Relaxed structures: Fm-3m GeTe(110) on I4/mcm Ba3SiO5(112)

3 cells of GeTe(110) on 1 of Ba3SiO5(112), with [1-1-2] along [11-1]; the film is strained by +4.5% and −0.4% in the plane and −0.6% along its normal. The learned potential PET-MAD placed the film on the substrate, for up to three pairs of terminations. DFT then relaxed up to 6 Å on each side of the interface, with the rest of the substrate held and the rest of the film rigid, and the same atoms of each slab alone.

The strained slab of Fm-3m GeTe(110) alone (33 Ge and 33 Te atoms), relaxed in r2SCAN+rVV10:
66
Lattice="7.6082 0 0 0 10.2555 0 0 0 34.56" pbc="T T F"
Te 3.935 3.196 6.802
Te 1.399 6.614 6.802
Te 6.472 10.034 6.801
Ge 1.715 1.659 7.009
Ge 6.786 5.078 7.01
Ge 4.25 8.498 7.008
Ge 0.314 8.428 8.65
Ge 5.387 1.589 8.65
Ge 2.852 5.009 8.651
Te 0.166 3.194 8.83
Te 5.237 6.615 8.83
Te 2.702 10.031 8.831
Te 3.969 3.209 11.07
Te 1.433 6.627 11.071
Te 6.504 10.045 11.07
Ge 1.762 1.636 11.152
Ge 6.834 5.053 11.152
Ge 4.297 8.471 11.152
Ge 5.293 1.51 13.103
Te 0.221 3.219 13.103
Ge 2.757 4.929 13.103
Te 5.293 6.638 13.103
Ge 0.221 8.347 13.103
Te 2.757 10.056 13.103
Ge 1.489 1.51 15.192
Te 4.025 3.219 15.192
Ge 6.561 4.929 15.192
Te 1.489 6.638 15.192
Ge 4.025 8.347 15.192
Te 6.561 10.056 15.192
Ge 5.293 1.51 17.282
Te 0.221 3.219 17.282
Ge 2.757 4.929 17.282
Te 5.293 6.638 17.282
Ge 0.221 8.347 17.282
Te 2.757 10.056 17.282
Ge 1.489 1.51 19.371
Te 4.025 3.219 19.371
Ge 6.561 4.929 19.371
Te 1.489 6.638 19.371
Ge 4.025 8.347 19.371
Te 6.561 10.056 19.371
Ge 5.293 1.51 21.46
Te 0.221 3.219 21.46
Ge 2.757 4.929 21.46
Te 5.293 6.638 21.46
Ge 0.221 8.347 21.46
Te 2.757 10.056 21.46
Ge 1.248 1.404 23.415
Ge 6.32 4.823 23.415
Ge 3.784 8.241 23.415
Te 4.112 3.248 23.481
Te 1.576 6.667 23.481
Te 6.648 10.085 23.481
Te 0.304 3.259 25.791
Te 5.376 6.677 25.791
Te 2.84 10.096 25.791
Ge 5.202 1.451 25.97
Ge 2.666 4.87 25.97
Ge 0.13 8.288 25.97
Ge 1.321 1.401 27.608
Ge 6.393 4.82 27.608
Ge 3.857 8.238 27.608
Te 4.137 3.265 27.831
Te 1.601 6.684 27.831
Te 6.673 10.102 27.831
